Relaxed point defects in GeMgO3 (C2/m)

Each is one defect in a periodic cell, named by the atoms that it adds and removes. Nearby atoms may have rearranged, and its site needn't be the most stable one. Unless it was free, the lattice is the bulk crystal's, which may come from another functional.

Ge in place of one O atom (Ge17Mg16O47, charge +4), loosely relaxed in r2SCAN:
80
Lattice="7.5051 1.5138 -5.6739 -6.3177 7.5689 0.007 5.1302 7.5689 5.6598" pbc="T T T"
O 3.011 6.137 -5.139
Ge 6.082 1.526 -4.543
Ge 6.081 4.544 -4.516
O 7.074 3.028 -4.264
O 0.734 7.588 -4.18
Mg 2.847 4.53 -3.864
Mg 2.759 7.459 -3.693
Mg 2.759 10.708 -3.712
O 4.822 7.578 -3.312
O 4.882 1.516 -3.236
O 4.877 4.513 -3.246
O 2.698 9.099 -2.481
O 2.644 2.969 -2.396
O 2.727 5.967 -2.384
O 8.992 7.585 -2.412
O 2.661 12.144 -2.357
Mg -1.161 7.585 -1.966
Mg 4.734 5.997 -1.867
Mg 4.724 9.095 -1.88
Mg 4.676 3.029 -1.826
Mg 4.688 12.091 -1.758
O 6.782 12.125 -1.457
O 6.781 6.072 -1.426
O 6.782 9.066 -1.444
O 0.505 10.531 -1.389
O 0.489 4.594 -1.325
O 0.667 7.554 -1.327
Ge 7.731 10.603 -1.156
Ge 1.413 3.024 -1.139
Ge 7.78 7.571 -1.131
Ge 1.606 9.104 -1.086
Ge 1.412 12.109 -1.115
Ge 1.605 6.01 -1.044
O 4.316 7.553 -0.674
O 4.505 4.524 -0.502
O -2.02 6.268 -0.51
O -2.014 8.893 -0.504
O 10.727 9.094 -0.538
O 4.519 10.527 -0.495
O 4.41 13.566 -0.454
Ge -3.471 7.578 -0.372
O 1.894 2.961 0.529
O 8.207 7.573 0.55
O 8.204 10.612 0.503
O 1.865 12.089 0.546
O 2.063 6.068 0.625
O 2.056 9.057 0.586
Ge 4.825 7.556 0.934
Ge 4.885 4.54 1.181
Ge -1.4 6.045 1.188
Ge -1.408 9.095 1.202
Ge 4.886 10.584 1.19
Ge 4.939 13.596 1.178
O -0.43 4.565 1.395
O -0.443 7.571 1.399
O -0.438 10.572 1.386
O 5.847 6.127 1.457
O 5.851 8.974 1.497
O 5.881 12.078 1.492
Mg 1.691 4.529 1.848
Mg 8.049 9.123 1.767
Mg 1.665 10.601 1.838
Mg 1.742 13.596 1.778
Mg 1.561 7.572 1.855
O -2.685 9.071 2.387
O 3.691 4.519 2.46
O 3.668 10.606 2.453
O 3.708 13.643 2.455
O 4.029 7.571 2.59
O 1.454 9.078 3.244
O 1.456 12.179 3.26
Ge 5.758 7.607 3.435
O 1.276 15.155 3.368
Mg 3.49 12.139 3.834
Mg 3.384 5.962 3.955
Mg 3.345 9.197 3.957
O 5.45 9.141 4.287
O -0.843 13.626 4.288
Ge 0.222 12.141 4.514
O 3.187 10.719 5.18

Ge in place of one O atom (Ge17Mg16O47, charge +6), loosely relaxed in r2SCAN:
80
Lattice="7.5051 1.5138 -5.6739 -6.3177 7.5689 0.007 5.1302 7.5689 5.6598" pbc="T T T"
O 3.081 6.027 -5.155
Ge 6.062 1.51 -4.593
Ge 6.047 4.547 -4.537
O 7.024 3.032 -4.273
O 0.754 7.568 -4.298
Mg 2.84 4.424 -4.031
Mg 2.812 7.532 -3.986
Mg 2.74 10.754 -4.035
O 4.828 1.527 -3.331
O 4.777 4.622 -3.311
O 4.777 7.605 -3.3
O 4.664 10.56 -3.246
O 2.699 3.087 -2.463
O 2.663 12.042 -2.47
O 9.06 7.519 -2.359
Mg -1.733 7.549 -1.997
Mg 4.621 3.162 -1.936
Mg 4.846 6.028 -1.914
Mg 4.998 9.131 -1.873
Mg 4.626 12.088 -1.774
O 2.62 6.666 -1.714
O 0.308 7.702 -1.725
O 0.461 4.508 -1.626
O 6.948 9.079 -1.565
O 0.417 10.657 -1.564
O 6.848 6.013 -1.473
O 6.798 12.08 -1.479
Ge 1.466 3.046 -1.226
Ge 7.788 7.514 -1.154
Ge 7.848 10.628 -1.17
Ge 1.503 12.065 -1.168
Ge 0.887 6.125 -1.108
Ge 0.391 9.141 -0.702
O -1.373 6.087 -0.608
O 4.739 7.607 -0.577
O 10.8 9.06 -0.633
O 4.445 10.479 -0.558
O 4.436 4.643 -0.525
O -1.501 9.115 -0.546
O 4.305 13.606 -0.53
Ge 3 7.367 -0.001
O 1.972 3.138 0.426
O 1.824 8.843 0.354
O 8.336 10.505 0.461
O 1.893 11.997 0.505
O 1.62 6.204 0.558
O 7.62 7.544 0.603
O -4.372 7.612 0.557
Ge 4.891 4.516 1.141
Ge -1.456 6.018 1.142
Ge 5.559 7.551 1.066
Ge 4.872 10.61 1.123
Ge 4.891 13.623 1.094
Ge -1.587 9.102 1.257
O 5.882 12.117 1.342
O -0.581 7.614 1.445
O -0.44 10.501 1.353
O -0.466 4.546 1.474
O 5.948 9.211 1.546
O 5.974 5.891 1.554
O 3.732 7.431 1.693
Mg 7.993 9.129 1.842
Mg 1.69 13.503 1.835
Mg 1.657 4.514 1.85
Mg 1.706 10.601 1.878
Mg 1.299 7.548 2.126
O 3.672 4.476 2.398
O 3.66 10.553 2.382
O 3.657 13.605 2.351
O 1.56 9.108 3.226
O 1.51 12.096 3.286
O 1.448 15.14 3.278
Mg 3.487 12.069 3.781
Mg 3.549 5.963 3.854
Mg 3.528 9.165 3.905
O 5.602 9.098 4.251
O -0.731 13.622 4.259
Ge 0.245 12.1 4.497
Ge 0.224 15.139 4.546
O 3.24 10.659 5.137

Ge in place of one O atom (Ge17Mg16O47, charge -2), loosely relaxed in r2SCAN:
80
Lattice="7.5051 1.5138 -5.6739 -6.3177 7.5689 0.007 5.1302 7.5689 5.6598" pbc="T T T"
O 3.033 6.038 -5.113
Ge 6.016 1.461 -4.496
Ge 5.998 4.485 -4.509
O 6.963 2.981 -4.194
O 0.652 7.525 -4.156
Mg 2.777 4.532 -3.852
Mg 2.707 7.54 -3.838
Mg 2.662 10.629 -3.842
O 4.85 1.523 -3.185
O 4.778 4.533 -3.239
O 4.612 7.485 -3.246
O 2.611 3.06 -2.432
O 2.558 6.056 -2.405
O 2.519 9.074 -2.424
O 2.6 12.122 -2.382
O 6.431 9.542 -2.163
Mg 4.516 9.131 -1.924
Mg 4.723 12.086 -1.859
Mg 4.646 3.083 -1.824
Mg 4.715 6.107 -1.821
Mg -1.714 7.558 -1.75
O 0.416 4.552 -1.389
O 6.856 12.017 -1.433
O 6.892 6.21 -1.324
O 0.431 10.648 -1.349
O 0.382 7.593 -1.243
Ge 7.78 10.335 -1.183
Ge 1.422 3.035 -1.143
Ge 1.401 6.057 -1.099
Ge 1.396 9.132 -1.075
Ge 1.43 12.214 -1.081
Ge 8.071 7.785 -0.995
O 4.438 4.623 -0.556
O -2.168 9.185 -0.619
O -2.079 5.97 -0.543
O 4.454 7.625 -0.533
O 10.863 9.038 -0.537
O 4.415 10.596 -0.548
O 4.544 13.561 -0.527
O 1.747 3.062 0.545
O 2.003 5.997 0.52
O 2.061 9.102 0.521
O 8.183 10.588 0.528
O -4.576 7.562 0.566
O 1.931 12.064 0.576
O 8.594 7.441 0.687
Ge 4.895 4.609 1.117
Ge 5.05 7.595 1.087
Ge -1.679 9.196 1.067
Ge 4.884 10.589 1.109
Ge -1.632 5.969 1.161
Ge 4.818 13.584 1.172
O 5.972 9.122 1.334
O 5.964 6.073 1.384
O -0.517 10.675 1.361
O -0.572 4.447 1.464
O 5.831 12.093 1.453
Mg 2.104 7.518 1.818
Ge -0.239 7.63 1.849
Mg 8.021 9.062 1.823
Mg 1.587 4.551 1.881
Mg 1.594 10.536 1.854
Mg 1.692 13.562 1.88
O -2.955 9.268 2.302
O 3.705 4.57 2.4
O 3.714 10.546 2.419
O 3.925 7.568 2.452
O 3.689 13.566 2.515
O 1.44 15.119 3.248
O 1.722 5.963 3.306
O 1.616 9.084 3.315
O 1.488 12.048 3.253
Mg 3.631 5.991 3.871
Mg 3.556 9.067 3.878
Mg 3.474 12.053 3.866
O 5.616 9.072 4.208
O -0.663 13.55 4.228
Ge 0.279 11.996 4.536
Ge 0.241 15.101 4.531
O 3.24 10.544 5.142

Ge in place of one O atom (Ge17Mg16O47, charge -4), loosely relaxed in r2SCAN:
80
Lattice="7.5051 1.5138 -5.6739 -6.3177 7.5689 0.007 5.1302 7.5689 5.6598" pbc="T T T"
O 3.208 6.044 -5.081
Ge 5.952 4.739 -4.541
Ge 0.301 9.125 -4.548
O 7.147 3.512 -4.309
Mg 2.778 4.523 -3.77
Mg 2.682 10.716 -3.583
O 5.069 1.539 -3.423
Mg 2.514 7.522 -3.353
O 4.747 4.591 -3.254
O 4.891 10.684 -3.052
O 4.803 7.522 -3.006
O 2.818 2.854 -2.371
O 2.693 12.302 -2.378
O 2.509 5.829 -2.242
O 2.559 9.259 -2.153
Mg -1.367 7.581 -2.098
Mg 4.836 3.034 -1.966
O 0.71 7.557 -1.893
Mg 4.538 6.024 -1.753
Mg 4.564 9.103 -1.762
Mg 4.69 12.139 -1.825
O 0.493 10.844 -1.582
O 0.476 4.228 -1.498
O 6.724 6.113 -1.417
O 6.702 9.147 -1.371
O 6.775 12.196 -1.371
Ge 7.674 7.634 -1.221
Ge 1.575 2.89 -1.11
Ge 1.039 5.948 -1.104
Ge 1.069 9.157 -1.087
Ge 7.695 10.648 -1.141
Ge 1.461 12.236 -1.137
O -0.964 6.082 -0.759
O -0.918 9.065 -0.729
O 4.286 13.563 -0.589
O 4.453 4.463 -0.527
O 4.359 7.549 -0.451
O 10.839 9.1 -0.484
O 4.408 10.614 -0.465
O 8.202 7.547 0.417
O 1.717 6.074 0.501
O 1.695 9.098 0.546
O 8.149 10.629 0.525
O 1.827 12.081 0.548
O 2.018 3.041 0.564
Ge -3.588 7.548 0.609
Ge -1.632 9.01 1.04
Ge 4.875 13.435 1.038
Ge -1.657 6.199 1.08
Ge 4.838 4.492 1.159
Ge 4.836 7.506 1.196
Ge 4.85 10.461 1.191
O 6.033 14.681 1.184
O 5.846 6.012 1.411
O 5.859 8.985 1.446
O 5.847 11.927 1.446
O -0.613 4.729 1.459
O -0.564 10.564 1.492
O -0.546 7.6 1.567
Mg 8.243 9.064 1.692
Mg 1.663 13.61 1.74
Mg 1.564 4.605 1.791
Mg 1.513 7.585 1.79
Mg 1.543 10.574 1.84
O 3.649 13.498 2.298
O 3.607 4.631 2.403
O 3.596 7.566 2.435
O 3.589 10.501 2.419
O 1.609 15.127 2.983
O 1.426 6.122 3.232
O 1.425 9.094 3.289
O 1.496 12.145 3.289
Mg 3.55 12.062 3.779
Mg 3.443 6.088 3.916
Mg 3.46 9.074 3.94
O -0.697 13.604 4.119
O 5.653 9.016 4.154
Ge 0.403 15.091 4.297
Ge 0.305 12.161 4.611
O 3.095 10.686 5.114

Ge in place of one O atom (Ge17Mg16O47, charge +3, atomic moments summing to 0.8 μB), loosely relaxed in r2SCAN:
80
Lattice="7.5051 1.5138 -5.6739 -6.3177 7.5689 0.007 5.1302 7.5689 5.6598" pbc="T T T"
O 3.053 6.129 -5.13
Ge 6.083 1.527 -4.558
Ge 6.068 4.531 -4.523
O 7.074 3.024 -4.262
O 0.742 7.594 -4.198
Mg 2.843 4.536 -3.854
Mg 2.775 7.462 -3.698
Mg 2.772 10.7 -3.718
O 4.883 1.524 -3.251
O 4.847 7.581 -3.279
O 4.872 4.525 -3.245
O 2.684 9.091 -2.485
O 2.644 2.973 -2.4
O 2.708 5.98 -2.382
O 8.967 7.567 -2.395
O 2.653 12.139 -2.37
Mg -1.263 7.581 -1.971
Mg 4.675 3.022 -1.835
Mg 4.713 6.01 -1.824
Mg 4.709 9.091 -1.83
Mg 4.679 12.114 -1.776
O 0.476 4.572 -1.357
O 6.774 6.067 -1.422
O 0.611 7.554 -1.37
O 6.785 9.08 -1.422
O 0.487 10.549 -1.412
O 6.781 12.121 -1.441
Ge 1.415 3.014 -1.135
Ge 1.552 6.015 -1.068
Ge 7.766 7.571 -1.111
Ge 1.556 9.097 -1.115
Ge 7.752 10.607 -1.149
Ge 1.414 12.11 -1.121
O 4.351 7.555 -0.608
O 4.44 4.49 -0.528
O 10.71 9.095 -0.545
O 4.429 10.582 -0.532
O 4.399 13.607 -0.481
O -1.964 6.231 -0.446
O -1.964 8.907 -0.45
Ge -3.385 7.567 -0.289
O 1.908 2.958 0.531
O 8.237 10.629 0.507
O 1.88 12.087 0.536
O 1.979 6.042 0.601
O 8.171 7.573 0.58
O 1.979 9.077 0.557
Ge 4.827 7.575 1.035
Ge 4.85 4.527 1.148
Ge 4.852 10.62 1.144
Ge -1.347 6.041 1.244
Ge -1.356 9.083 1.245
Ge 4.93 13.615 1.152
O -0.421 4.531 1.41
O 5.831 6.056 1.384
O 5.837 9.085 1.386
O -0.434 10.591 1.399
O 5.877 12.102 1.448
O -0.391 7.564 1.455
Mg 1.674 4.524 1.848
Mg 8.033 9.144 1.765
Mg 1.66 10.603 1.835
Mg 1.733 13.579 1.784
Mg 1.672 7.571 1.863
O 3.67 4.513 2.443
O -2.665 9.061 2.402
O 3.659 10.624 2.435
O 3.71 13.631 2.44
O 3.734 7.574 2.456
O 1.453 9.097 3.243
O 1.465 12.175 3.27
Ge 5.928 7.578 3.431
O 1.503 15.141 3.498
Mg 3.497 12.126 3.84
Mg 3.406 6.005 3.899
Mg 3.394 9.157 3.896
O 5.493 9.113 4.321
O -0.815 13.616 4.337
Ge 0.231 12.133 4.527
O 3.21 10.679 5.16

Ge in place of one O atom (Ge17Mg16O47, charge +5, atomic moments summing to 0.8 μB), loosely relaxed in r2SCAN:
80
Lattice="7.5051 1.5138 -5.6739 -6.3177 7.5689 0.007 5.1302 7.5689 5.6598" pbc="T T T"
O 3.058 6.027 -5.146
Ge 6.075 1.522 -4.578
Ge 6.042 4.563 -4.575
O 7.026 3.056 -4.285
O 0.757 7.581 -4.222
Mg 2.855 4.424 -4.056
Mg 2.823 7.539 -3.975
Mg 2.735 10.765 -4.025
O 4.835 1.51 -3.323
O 4.79 4.622 -3.322
O 4.665 10.554 -3.256
O 4.748 7.607 -3.245
O 2.678 3.141 -2.472
O 2.656 12.054 -2.479
O 9.057 7.528 -2.382
Mg -1.783 7.511 -1.951
Mg 4.624 3.153 -1.93
Mg 4.837 6.039 -1.901
Mg 5.015 9.131 -1.877
O 2.758 6.763 -1.769
Mg 4.635 12.094 -1.793
O 6.971 9.072 -1.602
O 0.412 10.595 -1.606
O 0.454 4.581 -1.501
O 6.842 5.994 -1.506
O 0.205 7.547 -1.515
O 6.813 12.075 -1.448
Ge 1.455 3.059 -1.222
Ge 1.197 6.132 -1.161
Ge 7.785 7.49 -1.181
Ge 7.87 10.628 -1.192
Ge 1.466 12.013 -1.2
O -2.038 6.049 -0.591
O -1.752 9.13 -0.61
Ge 0.361 9.113 -0.59
O 10.827 9.057 -0.618
O 4.489 10.492 -0.556
O 4.437 4.645 -0.528
O 4.834 7.602 -0.5
O 4.364 13.617 -0.524
Ge 3.141 7.479 0.159
O 1.955 3.147 0.43
O 1.978 8.848 0.38
O 8.366 10.505 0.44
O 1.894 11.968 0.466
O 1.814 6.215 0.553
O 7.669 7.535 0.578
O -4.43 7.628 0.566
Ge 4.876 4.512 1.148
Ge -1.616 6.01 1.072
Ge 5.68 7.554 1.143
Ge 4.906 10.627 1.127
Ge 4.9 13.638 1.119
Ge -1.647 9.091 1.163
O -0.508 4.598 1.379
O -0.67 7.555 1.368
O -0.531 10.51 1.414
O 5.896 12.138 1.394
O 6.021 5.85 1.524
O 6.028 9.257 1.51
Mg 1.657 4.528 1.844
Mg 8.028 9.145 1.837
Mg 1.726 10.557 1.832
Mg 1.703 13.455 1.808
O 3.912 7.486 1.851
Mg 1.157 7.526 2.083
O 3.636 13.603 2.344
O 3.652 4.513 2.403
O 3.688 10.573 2.38
O 1.563 9.067 3.186
O 1.491 12.035 3.238
O 1.387 15.149 3.202
Mg 3.565 5.985 3.841
Mg 3.547 9.123 3.842
Mg 3.46 12.093 3.802
O 5.61 9.111 4.232
O -0.708 13.618 4.264
Ge 0.273 12.098 4.493
Ge 0.237 15.145 4.54
O 3.24 10.613 5.096

Ge in place of one O atom (Ge17Mg16O47, charge -1, atomic moments summing to 0.6 μB), loosely relaxed in r2SCAN:
80
Lattice="7.5051 1.5138 -5.6739 -6.3177 7.5689 0.007 5.1302 7.5689 5.6598" pbc="T T T"
O 2.998 6.036 -5.129
Ge 6.042 1.48 -4.486
Ge 6.016 4.481 -4.513
O 7.001 2.985 -4.189
O 0.697 7.547 -4.17
Mg 2.799 4.539 -3.842
Mg 2.752 7.555 -3.833
Mg 2.746 10.609 -3.824
O 4.668 7.476 -3.25
O 4.671 10.705 -3.256
O 4.819 1.489 -3.225
O 4.79 4.505 -3.248
O 2.612 3.059 -2.429
O 2.587 6.046 -2.409
O 2.599 9.075 -2.41
O 2.602 12.129 -2.389
O 9.112 7.519 -2.336
Mg 4.637 9.095 -1.878
Mg 4.627 3.05 -1.823
Mg 4.634 6.071 -1.83
Mg 4.655 12.123 -1.834
Mg -1.73 7.561 -1.741
O 6.813 12.085 -1.463
O 0.425 4.551 -1.377
O 6.772 6.083 -1.429
O 6.81 9.087 -1.396
O 0.423 10.585 -1.377
O 0.422 7.57 -1.34
Ge 7.808 7.567 -1.164
Ge 7.829 10.596 -1.169
Ge 1.439 3.043 -1.122
Ge 1.425 6.048 -1.098
Ge 1.429 9.09 -1.104
Ge 1.395 12.118 -1.12
O 4.422 4.587 -0.555
O -2.154 5.948 -0.581
O -2.155 9.172 -0.579
O 4.486 10.6 -0.553
O 4.492 7.603 -0.508
O 10.805 9.06 -0.514
O 4.492 13.601 -0.5
O 2.093 5.992 0.503
O 8.193 7.566 0.533
O 2.103 9.152 0.494
O 8.237 10.604 0.517
O 1.897 12.104 0.534
O 1.813 3.048 0.561
O -4.526 7.567 0.563
Ge 4.836 4.608 1.127
Ge -1.621 5.96 1.104
Ge 5.065 7.601 1.125
Ge -1.614 9.173 1.105
Ge 4.874 10.601 1.125
Ge 4.876 13.601 1.182
O -0.549 4.445 1.433
O 5.925 6.05 1.405
O 5.935 9.149 1.425
O -0.536 10.695 1.388
O 5.849 12.098 1.463
Ge -0.169 7.575 1.612
Mg 2.162 7.574 1.734
Mg 7.978 9.101 1.816
Mg 1.591 10.578 1.818
Mg 1.661 13.608 1.826
Mg 1.581 4.56 1.85
O 3.646 4.591 2.422
O 3.678 10.585 2.409
O 3.648 13.616 2.438
O 3.916 7.58 2.479
O 1.459 12.077 3.218
O 1.43 15.135 3.224
O 1.614 9.116 3.308
Mg 3.459 12.07 3.838
Mg 3.569 6.027 3.899
Mg 3.569 9.082 3.887
O 5.613 9.091 4.245
O -0.694 13.605 4.236
Ge 0.274 12.088 4.515
Ge 0.258 15.134 4.535
O 3.236 10.557 5.139

Ge in place of one Mg atom (Ge17Mg15O48, charge +2), relaxed in r2SCAN:
80
Lattice="7.5051 1.5138 -5.6739 -6.3177 7.5689 0.007 5.1302 7.5689 5.6598" pbc="T T T"
O 3.095 6.051 -5.156
Ge 6.06 1.514 -4.544
Ge 6.069 4.535 -4.55
O 7.047 3.023 -4.245
O 0.729 7.571 -4.242
Mg 2.835 4.53 -3.876
Mg 2.802 7.547 -3.893
Mg 2.797 10.62 -3.889
O 4.848 1.511 -3.27
O 4.851 4.546 -3.284
O 4.898 7.687 -3.178
O 4.891 10.48 -3.177
O 2.671 3.034 -2.437
O 2.697 6.076 -2.439
O 8.967 7.582 -2.442
O 2.689 12.091 -2.43
O 2.842 9.079 -2.325
Mg 4.696 6.004 -1.855
Mg 4.684 3.015 -1.847
Mg -1.636 7.572 -1.834
Ge 4.72 9.082 -1.837
Mg 4.689 12.158 -1.834
O 0.484 4.548 -1.461
O 6.782 6.036 -1.474
O 0.517 7.589 -1.468
O 6.697 9.082 -1.5
O 0.512 10.562 -1.474
O 6.773 12.128 -1.459
Ge 1.459 3.028 -1.163
Ge 1.469 6.048 -1.175
Ge 7.753 7.547 -1.181
Ge 7.749 10.621 -1.18
Ge 1.457 12.101 -1.169
Ge 1.478 9.078 -1.12
O 4.46 4.536 -0.555
O 4.523 7.667 -0.621
O 10.762 9.085 -0.558
O 4.515 10.493 -0.62
O -1.875 6.069 -0.511
O -1.887 9.077 -0.513
O 4.414 13.624 -0.538
O 1.899 3.035 0.514
O 1.91 6.07 0.498
O -4.442 7.572 0.549
O 8.139 7.581 0.494
O 1.947 9.09 0.534
O 8.153 10.574 0.49
O 1.884 12.1 0.504
Ge 4.863 4.534 1.122
Ge -1.391 6.068 1.139
Ge 4.904 7.585 1.137
Ge -1.405 9.066 1.137
Ge 4.896 10.587 1.135
Ge 4.866 13.636 1.13
O -0.472 4.55 1.449
O 5.838 6.064 1.358
O -0.425 7.573 1.433
O 5.87 9.086 1.386
O -0.483 10.585 1.447
O 5.843 12.101 1.357
Mg 1.647 4.551 1.795
Mg 1.665 7.569 1.808
Mg 7.975 9.079 1.809
Mg 1.641 10.605 1.819
Mg 1.646 13.624 1.805
O 3.657 4.535 2.397
O 3.666 7.57 2.369
O 3.663 10.594 2.37
O 3.663 13.628 2.408
O 1.46 9.07 3.235
O 1.48 12.11 3.233
O 1.48 15.135 3.246
Mg 3.5 6.06 3.839
Mg 3.501 9.084 3.835
Mg 3.497 12.119 3.832
O 5.61 9.085 4.21
O -0.713 13.631 4.22
Ge 0.268 12.123 4.506
Ge 0.268 15.142 4.521
O 3.277 10.601 5.111

Ge in place of one Mg atom (Ge17Mg15O48, charge +1, atomic moments summing to 0.8 μB), loosely relaxed in r2SCAN:
80
Lattice="7.5051 1.5138 -5.6739 -6.3177 7.5689 0.007 5.1302 7.5689 5.6598" pbc="T T T"
O 3.077 6.05 -5.159
Ge 6.069 1.515 -4.54
Ge 6.076 4.542 -4.542
O 7.052 3.027 -4.244
O 0.73 7.569 -4.241
Mg 2.84 4.536 -3.867
Mg 2.803 7.549 -3.891
Mg 2.803 10.621 -3.889
O 4.853 1.514 -3.272
O 4.856 4.548 -3.275
O 4.868 7.614 -3.243
O 2.674 3.03 -2.435
O 2.684 6.07 -2.433
O 2.748 9.085 -2.365
O 2.683 12.099 -2.429
Mg 4.687 3.023 -1.847
Mg 4.697 6.02 -1.85
Mg -1.631 7.568 -1.843
Ge 4.68 9.081 -1.828
Mg 4.696 12.145 -1.846
O 0.481 4.544 -1.459
O 6.79 6.056 -1.462
O 0.491 7.574 -1.462
O 6.761 9.082 -1.465
O 0.488 10.597 -1.462
O 6.784 12.109 -1.458
Ge 1.455 3.029 -1.169
Ge 1.458 6.051 -1.168
Ge 7.78 7.561 -1.169
Ge 7.778 10.605 -1.169
Ge 1.456 12.117 -1.163
Ge 1.436 9.086 -1.14
O 4.455 4.542 -0.551
O 4.473 7.631 -0.577
O 10.777 9.083 -0.554
O 4.475 10.531 -0.578
O -1.864 6.062 -0.538
O -1.859 9.078 -0.542
O 4.449 13.62 -0.545
O 1.89 3.036 0.506
O 1.895 6.066 0.504
O -4.445 7.572 0.535
O 8.191 7.569 0.507
O 1.901 9.087 0.518
O 8.191 10.59 0.506
O 1.893 12.106 0.508
Ge 4.878 4.536 1.123
Ge -1.411 6.057 1.125
Ge 4.894 7.57 1.145
Ge -1.412 9.076 1.123
Ge 4.892 10.592 1.144
Ge 4.878 13.626 1.129
O -0.455 4.545 1.434
O 5.856 6.056 1.39
O -0.445 7.568 1.431
O 5.866 9.08 1.398
O -0.462 10.593 1.428
O 5.858 12.105 1.391
Mg 1.652 4.549 1.798
Mg 1.654 7.57 1.809
Mg 7.975 9.08 1.802
Mg 1.647 10.602 1.813
Mg 1.651 13.622 1.807
O 3.666 4.538 2.394
O 3.664 7.572 2.39
O -2.638 9.043 2.425
O 3.664 10.591 2.393
O 3.667 13.621 2.399
O 1.485 6.057 3.232
O 1.483 9.081 3.233
O 1.481 12.109 3.235
O 1.485 15.137 3.242
Mg 3.507 6.058 3.834
Mg 3.505 9.084 3.839
Mg 3.499 12.113 3.83
O 5.612 9.082 4.207
O -0.71 13.625 4.217
Ge 0.262 12.109 4.503
Ge 0.269 15.138 4.512
O 3.276 10.6 5.12

One Mg vacancy (Ge32Mg31O96, charge -2), relaxed in r2SCAN:
159
Lattice="0 -12.1102 0 12.6353 0 -0.014 -2.375 -6.0551 11.3337" pbc="T T T"
O 1.872 -12.111 0.493
O 8.194 -10.601 0.52
O 1.815 -9.081 0.521
O 8.2 -7.566 0.519
O 1.84 -6.056 0.529
O 8.2 -4.546 0.519
O 1.814 -3.032 0.521
O 8.196 -1.511 0.52
Ge 11.212 -12.109 1.148
Ge 4.871 -10.59 1.131
Ge 11.19 -9.08 1.129
Ge 11.18 -6.054 1.131
Ge 11.19 -3.028 1.129
Ge 4.87 -1.517 1.13
Ge 4.876 -7.578 1.157
Ge 4.875 -4.529 1.157
O 5.853 -12.109 1.412
O 12.163 -10.581 1.408
O 5.887 -9.071 1.405
O 12.156 -7.561 1.419
O 5.854 -6.053 1.427
O 12.156 -4.547 1.418
O 5.887 -3.036 1.405
O 12.163 -1.527 1.408
Mg 7.942 -12.111 1.827
Mg 1.686 -10.624 1.849
Mg 7.949 -9.084 1.815
Mg 1.639 -7.578 1.828
Mg 7.94 -6.056 1.814
Mg 1.639 -4.534 1.828
Mg 7.949 -3.027 1.815
Mg 1.684 -1.488 1.85
O 3.623 -10.449 2.297
O 3.622 -1.663 2.296
O 9.978 -12.11 2.403
O 9.968 -9.075 2.397
O 3.651 -7.554 2.414
O 9.96 -6.055 2.399
O 3.651 -4.557 2.414
O 9.968 -3.035 2.396
O 1.271 -12.111 3.11
O 7.806 -13.64 3.247
O 7.806 -10.582 3.247
O 1.443 -9.061 3.246
O 7.788 -7.567 3.249
O 1.46 -6.056 3.249
O 7.788 -4.545 3.249
O 1.442 -3.051 3.245
Mg 9.814 -13.625 3.836
Mg 9.814 -10.594 3.836
Mg 3.476 -9.178 3.841
Mg 9.804 -7.569 3.833
Mg 3.489 -6.055 3.834
Mg 9.804 -4.54 3.833
Mg 3.476 -2.934 3.842
O 5.629 -12.113 4.233
O 5.596 -9.098 4.224
O -0.741 -7.567 4.23
O 5.597 -6.057 4.22
O -0.741 -4.546 4.23
O 5.596 -3.017 4.226
O -0.748 -13.635 4.265
O -0.748 -10.588 4.265
Ge 6.566 -13.602 4.51
Ge 0.276 -12.112 4.505
Ge 6.566 -10.623 4.51
Ge 0.242 -9.091 4.524
Ge 6.556 -7.582 4.51
Ge 0.236 -6.057 4.511
Ge 6.556 -4.533 4.51
Ge 0.241 -3.022 4.523
O 9.566 -12.11 5.128
O 9.566 -9.075 5.128
O 3.271 -7.569 5.112
O 9.558 -6.055 5.125
O 3.271 -4.542 5.112
O 9.566 -3.034 5.128
O 3.055 -13.722 5.202
O 3.055 -10.498 5.203
O 0.612 -15.16 6.212
O 7.017 -13.64 6.188
O 0.604 -12.111 6.207
O 7.016 -10.583 6.188
O 0.612 -9.062 6.212
O 6.989 -7.566 6.186
O 0.664 -6.056 6.188
O 6.99 -4.547 6.186
Ge 9.993 -15.136 6.803
Ge 3.635 -13.621 6.788
Ge 9.996 -12.109 6.801
Ge 3.636 -10.6 6.788
Ge 9.993 -9.081 6.802
Ge 3.686 -7.586 6.788
Ge 9.98 -6.054 6.801
Ge 3.686 -4.524 6.788
O 4.66 -15.133 7.122
O 10.96 -13.625 7.107
O 4.632 -12.11 7.095
O 10.96 -10.592 7.107
O 4.66 -9.088 7.122
O 10.96 -7.561 7.093
O 4.648 -6.055 7.093
O 10.959 -4.547 7.093
Mg 6.745 -15.137 7.473
Mg 0.453 -13.628 7.484
Mg 6.735 -12.111 7.452
Mg 0.453 -10.595 7.484
Mg 6.744 -9.086 7.473
Mg 0.44 -7.564 7.486
Mg 6.74 -6.056 7.477
Mg 0.44 -4.548 7.486
O 8.77 -15.145 8.069
O 2.456 -13.619 8.114
O 8.769 -12.11 8.064
O 2.457 -10.603 8.114
O 8.77 -9.076 8.068
O 2.458 -7.572 8.055
O 8.76 -6.055 8.068
O 2.458 -4.539 8.055
O 6.598 -16.652 8.916
O 0.267 -15.143 8.923
O 6.597 -13.619 8.91
O 0.267 -12.111 8.927
O 6.597 -10.603 8.91
O 0.268 -9.079 8.923
O 6.598 -7.571 8.915
O 0.274 -6.056 8.904
Mg 8.607 -16.653 9.507
Mg 2.299 -15.132 9.504
Mg 8.606 -13.621 9.491
Mg 2.293 -12.11 9.52
Mg 8.606 -10.599 9.49
Mg 2.3 -9.088 9.504
Mg 8.607 -7.567 9.506
Mg 2.309 -6.055 9.488
O -1.932 -16.656 9.871
O 4.409 -15.136 9.894
O -1.934 -13.623 9.888
O 4.403 -12.112 9.902
O -1.935 -10.601 9.887
O 4.409 -9.088 9.894
O -1.932 -7.568 9.871
O 4.413 -6.057 9.877
Ge 5.376 -16.653 10.184
Ge -0.961 -15.141 10.182
Ge 5.381 -13.625 10.181
Ge -0.957 -12.112 10.188
Ge 5.381 -10.6 10.181
Ge -0.961 -9.083 10.181
Ge 5.377 -7.572 10.183
Ge -0.951 -6.057 10.169
O 2.121 -16.654 10.768
O 8.378 -15.129 10.787
O 2.062 -13.625 10.815
O 8.378 -12.11 10.788
O 2.062 -10.595 10.815
O 8.378 -9.091 10.787
O 2.121 -7.566 10.767
O 8.396 -6.055 10.803
